Relaxed structures from a DFT study of Al(CH3)BrCl adsorbed on Al-terminated γ-TiAl(110)

They can include metastable forms and reference structures, such as a clean host or a free molecule. Learned potentials proposed many of the starting structures, and made any amorphous part.

A slab (Al49BrCClH3Ti36), relaxed in rev-vdW-DF2 with the first 48 atoms held:
91
Lattice="12.1905 0 0 -4.0635 11.2331 0 0 0 25" pbc="T T F"
Al 0 1.404 6
Al 4.064 1.404 6
Al 8.127 1.404 6
Al 0 4.212 6
Al 4.064 4.212 6
Al 8.127 4.212 6
Al 0 7.021 6
Al 4.064 7.021 6
Al 8.127 7.021 6
Al 0 9.829 6
Al 4.064 9.829 6
Al 8.127 9.829 6
Ti 2.032 0 7.404
Ti 6.095 0 7.404
Ti 10.159 0 7.404
Ti 2.032 2.808 7.404
Ti 6.095 2.808 7.404
Ti 10.159 2.808 7.404
Ti -2.032 5.617 7.404
Ti 2.032 5.617 7.404
Ti 6.095 5.617 7.404
Ti -2.032 8.425 7.404
Ti 2.032 8.425 7.404
Ti 6.095 8.425 7.404
Al 0 1.404 8.808
Al 4.064 1.404 8.808
Al 8.127 1.404 8.808
Al 0 4.212 8.808
Al 4.064 4.212 8.808
Al 8.127 4.212 8.808
Al 0 7.021 8.808
Al 4.064 7.021 8.808
Al 8.127 7.021 8.808
Al 0 9.829 8.808
Al 4.064 9.829 8.808
Al 8.127 9.829 8.808
Ti 2.032 0 10.212
Ti 6.095 0 10.212
Ti 10.159 0 10.212
Ti 2.032 2.808 10.212
Ti 6.095 2.808 10.212
Ti 10.159 2.808 10.212
Ti -2.032 5.617 10.212
Ti 2.032 5.617 10.212
Ti 6.095 5.617 10.212
Ti -2.032 8.425 10.212
Ti 2.032 8.425 10.212
Ti 6.095 8.425 10.212
Al -0.003 1.406 11.629
Al 4.062 1.406 11.638
Al 8.131 1.41 11.631
Al 4.063 4.199 11.633
Al -0.005 7.014 11.636
Al 4.064 7.021 11.623
Al 8.132 7.013 11.636
Al 0.001 9.829 11.634
Al 4.064 9.835 11.629
Al 8.125 9.825 11.633
Al -0.01 4.223 11.651
Al 8.139 4.223 11.654
Ti 6.096 0.005 13.04
Ti 10.16 0.01 13.034
Ti 2.065 5.608 13.034
Ti 6.062 5.607 13.036
Ti -2.029 8.421 13.036
Ti 2.051 8.428 13.037
Ti 6.075 8.425 13.037
Ti -2.034 11.225 13.042
Ti 2.005 2.809 13.059
Ti 6.119 2.812 13.066
Ti 10.164 2.826 13.068
Ti -2.028 5.619 13.167
Al 0.053 7.042 14.334
Al 8.078 7.042 14.328
Al -0.003 1.384 14.355
Al 4.06 1.406 14.363
Al 8.132 1.39 14.353
Al 4.059 4.199 14.386
Al 4.062 7.019 14.37
Al 0.011 9.828 14.357
Al 4.065 9.835 14.356
Al 8.115 9.819 14.353
Al 0.07 4.211 14.532
Al 8.058 4.21 14.531
Al 10.151 5.635 15.973
Cl 8.371 4.264 16.848
Br -0.146 4.177 17.02
H 9.288 7.735 17.224
C -2.042 7.056 17.346
H -1.13 7.674 17.29
H -2.093 6.612 18.352

A slab (Al49BrCClH3Ti36), relaxed in rev-vdW-DF2 with the first 48 atoms held:
91
Lattice="12.1905 0 0 -4.0635 11.2331 0 0 0 25" pbc="T T F"
Al 0 1.404 6
Al 4.064 1.404 6
Al 8.127 1.404 6
Al 0 4.212 6
Al 4.064 4.212 6
Al 8.127 4.212 6
Al 0 7.021 6
Al 4.064 7.021 6
Al 8.127 7.021 6
Al 0 9.829 6
Al 4.064 9.829 6
Al 8.127 9.829 6
Ti 2.032 0 7.404
Ti 6.095 0 7.404
Ti 10.159 0 7.404
Ti 2.032 2.808 7.404
Ti 6.095 2.808 7.404
Ti 10.159 2.808 7.404
Ti -2.032 5.617 7.404
Ti 2.032 5.617 7.404
Ti 6.095 5.617 7.404
Ti -2.032 8.425 7.404
Ti 2.032 8.425 7.404
Ti 6.095 8.425 7.404
Al 0 1.404 8.808
Al 4.064 1.404 8.808
Al 8.127 1.404 8.808
Al 0 4.212 8.808
Al 4.064 4.212 8.808
Al 8.127 4.212 8.808
Al 0 7.021 8.808
Al 4.064 7.021 8.808
Al 8.127 7.021 8.808
Al 0 9.829 8.808
Al 4.064 9.829 8.808
Al 8.127 9.829 8.808
Ti 2.032 0 10.212
Ti 6.095 0 10.212
Ti 10.159 0 10.212
Ti 2.032 2.808 10.212
Ti 6.095 2.808 10.212
Ti 10.159 2.808 10.212
Ti -2.032 5.617 10.212
Ti 2.032 5.617 10.212
Ti 6.095 5.617 10.212
Ti -2.032 8.425 10.212
Ti 2.032 8.425 10.212
Ti 6.095 8.425 10.212
Al 0.002 1.405 11.632
Al 4.067 1.41 11.64
Al 8.123 1.401 11.624
Al -0.008 4.216 11.632
Al 4.069 4.208 11.643
Al 8.134 4.224 11.643
Al -0.005 7.017 11.643
Al 4.065 7.017 11.64
Al 8.132 7.02 11.645
Al 0 9.827 11.636
Al 4.06 9.822 11.633
Al 8.131 9.828 11.627
Ti 6.096 0 13.038
Ti 10.149 0 13.025
Ti 10.154 2.809 13.016
Ti -2.024 11.23 13.044
Ti 2.019 2.812 13.056
Ti 6.133 2.816 13.073
Ti 2.035 5.611 13.053
Ti 6.101 5.614 13.069
Ti 10.146 5.638 13.12
Ti -2.011 8.415 13.066
Ti 2.018 8.414 13.06
Ti 6.096 8.421 13.057
Al 8.13 1.379 14.342
Al -0.01 4.205 14.35
Al 8.116 9.857 14.325
Al -0.014 1.408 14.358
Al 4.071 1.411 14.359
Al 4.071 4.209 14.377
Al 4.059 7.017 14.383
Al 0.01 9.836 14.368
Al 4.061 9.821 14.357
Al 8.119 4.187 14.488
Al 0.063 7.013 14.488
Al 8.031 7.077 14.469
Al 9.917 5.97 15.836
H 7.473 7.386 16.684
Cl 8.938 4.11 16.834
C 8.572 7.284 16.767
H 9.002 8.292 16.859
Br -0.311 6.591 17.15
H 8.692 6.766 17.736

A slab (Al49BrCClH3Ti36), relaxed in rev-vdW-DF2 with the first 48 atoms held:
91
Lattice="12.1905 0 0 -4.0635 11.2331 0 0 0 25" pbc="T T F"
Al 0 1.404 6
Al 4.064 1.404 6
Al 8.127 1.404 6
Al 0 4.212 6
Al 4.064 4.212 6
Al 8.127 4.212 6
Al 0 7.021 6
Al 4.064 7.021 6
Al 8.127 7.021 6
Al 0 9.829 6
Al 4.064 9.829 6
Al 8.127 9.829 6
Ti 2.032 0 7.404
Ti 6.095 0 7.404
Ti 10.159 0 7.404
Ti 2.032 2.808 7.404
Ti 6.095 2.808 7.404
Ti 10.159 2.808 7.404
Ti -2.032 5.617 7.404
Ti 2.032 5.617 7.404
Ti 6.095 5.617 7.404
Ti -2.032 8.425 7.404
Ti 2.032 8.425 7.404
Ti 6.095 8.425 7.404
Al 0 1.404 8.808
Al 4.064 1.404 8.808
Al 8.127 1.404 8.808
Al 0 4.212 8.808
Al 4.064 4.212 8.808
Al 8.127 4.212 8.808
Al 0 7.021 8.808
Al 4.064 7.021 8.808
Al 8.127 7.021 8.808
Al 0 9.829 8.808
Al 4.064 9.829 8.808
Al 8.127 9.829 8.808
Ti 2.032 0 10.212
Ti 6.095 0 10.212
Ti 10.159 0 10.212
Ti 2.032 2.808 10.212
Ti 6.095 2.808 10.212
Ti 10.159 2.808 10.212
Ti -2.032 5.617 10.212
Ti 2.032 5.617 10.212
Ti 6.095 5.617 10.212
Ti -2.032 8.425 10.212
Ti 2.032 8.425 10.212
Ti 6.095 8.425 10.212
Al -0.005 1.39 11.638
Al 4.065 1.405 11.633
Al 8.132 1.415 11.62
Al -0.001 4.209 11.633
Al 4.064 4.206 11.623
Al 8.129 4.228 11.639
Al 0.008 7.015 11.631
Al 4.067 7.026 11.639
Al 8.118 7.034 11.65
Al 0.009 9.834 11.629
Al 4.068 9.823 11.637
Al 8.116 9.815 11.649
Ti 6.114 0.014 13.033
Ti 2.016 2.792 13.037
Ti 6.105 2.826 13.035
Ti 10.163 2.805 13.042
Ti 2.047 5.601 13.042
Ti 2.03 8.423 13.029
Ti -2.02 5.631 13.058
Ti 6.079 5.636 13.058
Ti -1.966 8.425 13.062
Ti -2.022 11.218 13.056
Ti 6.079 11.217 13.056
Ti 6.004 8.426 13.17
Al 8.121 1.439 14.338
Al 4.048 4.175 14.333
Al 8.153 9.816 14.347
Al -0.006 1.386 14.371
Al 4.079 1.402 14.353
Al 0.008 4.207 14.363
Al 8.131 4.234 14.369
Al 0.045 7.013 14.381
Al 8.152 7.033 14.35
Al 0.048 9.838 14.379
Al 3.958 6.975 14.515
Al 3.96 9.87 14.506
Al 5.945 8.421 15.963
Cl 4.381 6.778 16.811
Br 4.323 10.245 16.963
H 7.942 7.532 17.383
C 7.276 8.411 17.427
H 7.915 9.309 17.416
H 6.745 8.385 18.392

A slab (Al49BrCClH3Ti36), relaxed in rev-vdW-DF2 with the first 48 atoms held:
91
Lattice="12.1905 0 0 -4.0635 11.2331 0 0 0 25" pbc="T T F"
Al 0 1.404 6
Al 4.064 1.404 6
Al 8.127 1.404 6
Al 0 4.212 6
Al 4.064 4.212 6
Al 8.127 4.212 6
Al 0 7.021 6
Al 4.064 7.021 6
Al 8.127 7.021 6
Al 0 9.829 6
Al 4.064 9.829 6
Al 8.127 9.829 6
Ti 2.032 0 7.404
Ti 6.095 0 7.404
Ti 10.159 0 7.404
Ti 2.032 2.808 7.404
Ti 6.095 2.808 7.404
Ti 10.159 2.808 7.404
Ti -2.032 5.617 7.404
Ti 2.032 5.617 7.404
Ti 6.095 5.617 7.404
Ti -2.032 8.425 7.404
Ti 2.032 8.425 7.404
Ti 6.095 8.425 7.404
Al 0 1.404 8.808
Al 4.064 1.404 8.808
Al 8.127 1.404 8.808
Al 0 4.212 8.808
Al 4.064 4.212 8.808
Al 8.127 4.212 8.808
Al 0 7.021 8.808
Al 4.064 7.021 8.808
Al 8.127 7.021 8.808
Al 0 9.829 8.808
Al 4.064 9.829 8.808
Al 8.127 9.829 8.808
Ti 2.032 0 10.212
Ti 6.095 0 10.212
Ti 10.159 0 10.212
Ti 2.032 2.808 10.212
Ti 6.095 2.808 10.212
Ti 10.159 2.808 10.212
Ti -2.032 5.617 10.212
Ti 2.032 5.617 10.212
Ti 6.095 5.617 10.212
Ti -2.032 8.425 10.212
Ti 2.032 8.425 10.212
Ti 6.095 8.425 10.212
Al -0.002 1.402 11.642
Al 4.068 1.399 11.644
Al 8.123 1.403 11.645
Al 0.001 4.206 11.634
Al 4.064 4.205 11.633
Al 8.127 4.215 11.629
Al 0.001 7.022 11.629
Al 4.065 7.017 11.624
Al 8.123 7.026 11.64
Al 0.008 9.835 11.632
Al 4.058 9.84 11.643
Al 8.12 9.826 11.643
Ti -2.014 5.625 13.038
Ti 2.024 5.613 13.029
Ti 6.089 5.611 13.039
Ti 2.035 8.425 13.014
Ti 6.11 0.02 13.119
Ti 10.153 -0.001 13.069
Ti 2.048 2.793 13.063
Ti 6.08 2.797 13.061
Ti 10.152 2.809 13.063
Ti -2.021 8.432 13.053
Ti 6.06 8.43 13.071
Ti -2.037 11.23 13.057
Al 8.137 4.247 14.327
Al 4.053 6.999 14.341
Al 0.01 9.823 14.343
Al 0.002 1.402 14.385
Al 0.007 4.209 14.362
Al 4.053 4.214 14.361
Al 0.016 7.026 14.362
Al 8.124 7.028 14.354
Al 8.118 9.825 14.377
Al 4 1.399 14.499
Al 8.223 1.456 14.479
Al 4.068 9.803 14.476
Al 6.317 0.371 15.835
H 8.771 1.759 16.719
C 7.668 1.685 16.765
H 7.255 2.703 16.824
Cl 4.458 1.085 16.954
Br 3.152 9.624 17.024
H 7.5 1.19 17.739

A slab (Al49BrCClH3Ti36), relaxed in rev-vdW-DF2 with the first 48 atoms held:
91
Lattice="12.1905 0 0 -4.0635 11.2331 0 0 0 25" pbc="T T F"
Al 0 1.404 6
Al 4.064 1.404 6
Al 8.127 1.404 6
Al 0 4.212 6
Al 4.064 4.212 6
Al 8.127 4.212 6
Al 0 7.021 6
Al 4.064 7.021 6
Al 8.127 7.021 6
Al 0 9.829 6
Al 4.064 9.829 6
Al 8.127 9.829 6
Ti 2.032 0 7.404
Ti 6.095 0 7.404
Ti 10.159 0 7.404
Ti 2.032 2.808 7.404
Ti 6.095 2.808 7.404
Ti 10.159 2.808 7.404
Ti -2.032 5.617 7.404
Ti 2.032 5.617 7.404
Ti 6.095 5.617 7.404
Ti -2.032 8.425 7.404
Ti 2.032 8.425 7.404
Ti 6.095 8.425 7.404
Al 0 1.404 8.808
Al 4.064 1.404 8.808
Al 8.127 1.404 8.808
Al 0 4.212 8.808
Al 4.064 4.212 8.808
Al 8.127 4.212 8.808
Al 0 7.021 8.808
Al 4.064 7.021 8.808
Al 8.127 7.021 8.808
Al 0 9.829 8.808
Al 4.064 9.829 8.808
Al 8.127 9.829 8.808
Ti 2.032 0 10.212
Ti 6.095 0 10.212
Ti 10.159 0 10.212
Ti 2.032 2.808 10.212
Ti 6.095 2.808 10.212
Ti 10.159 2.808 10.212
Ti -2.032 5.617 10.212
Ti 2.032 5.617 10.212
Ti 6.095 5.617 10.212
Ti -2.032 8.425 10.212
Ti 2.032 8.425 10.212
Ti 6.095 8.425 10.212
Al 0.005 1.415 11.62
Al 4.058 1.39 11.638
Al 8.129 1.405 11.633
Al 0.002 4.228 11.639
Al 4.062 4.209 11.633
Al 8.127 4.205 11.623
Al -0.009 7.034 11.65
Al 4.071 7.015 11.631
Al 8.13 7.026 11.639
Al -0.011 9.815 11.649
Al 4.072 9.834 11.629
Al 8.131 9.823 11.637
Ti 10.178 0.014 13.034
Ti 2.036 2.805 13.042
Ti 6.079 2.792 13.037
Ti 10.168 2.826 13.035
Ti 6.11 5.601 13.042
Ti 6.094 8.423 13.029
Ti 2.044 5.631 13.058
Ti 10.143 5.636 13.058
Ti 2.098 8.425 13.062
Ti -2.048 11.217 13.056
Ti 2.042 11.217 13.056
Ti -2.123 8.426 13.17
Al -0.006 1.439 14.338
Al 8.111 4.175 14.333
Al 0.025 9.816 14.347
Al 4.057 1.385 14.371
Al 8.142 1.402 14.353
Al 0.004 4.234 14.369
Al 4.072 4.206 14.363
Al 0.025 7.033 14.35
Al 4.108 7.013 14.381
Al 4.112 9.838 14.379
Al 8.021 6.975 14.515
Al 8.023 9.87 14.507
Al -2.182 8.419 15.963
Cl 8.443 6.778 16.811
Br 8.388 10.244 16.964
H -0.198 7.514 17.387
C -0.85 8.403 17.426
H -0.197 9.291 17.408
H -1.38 8.392 18.392
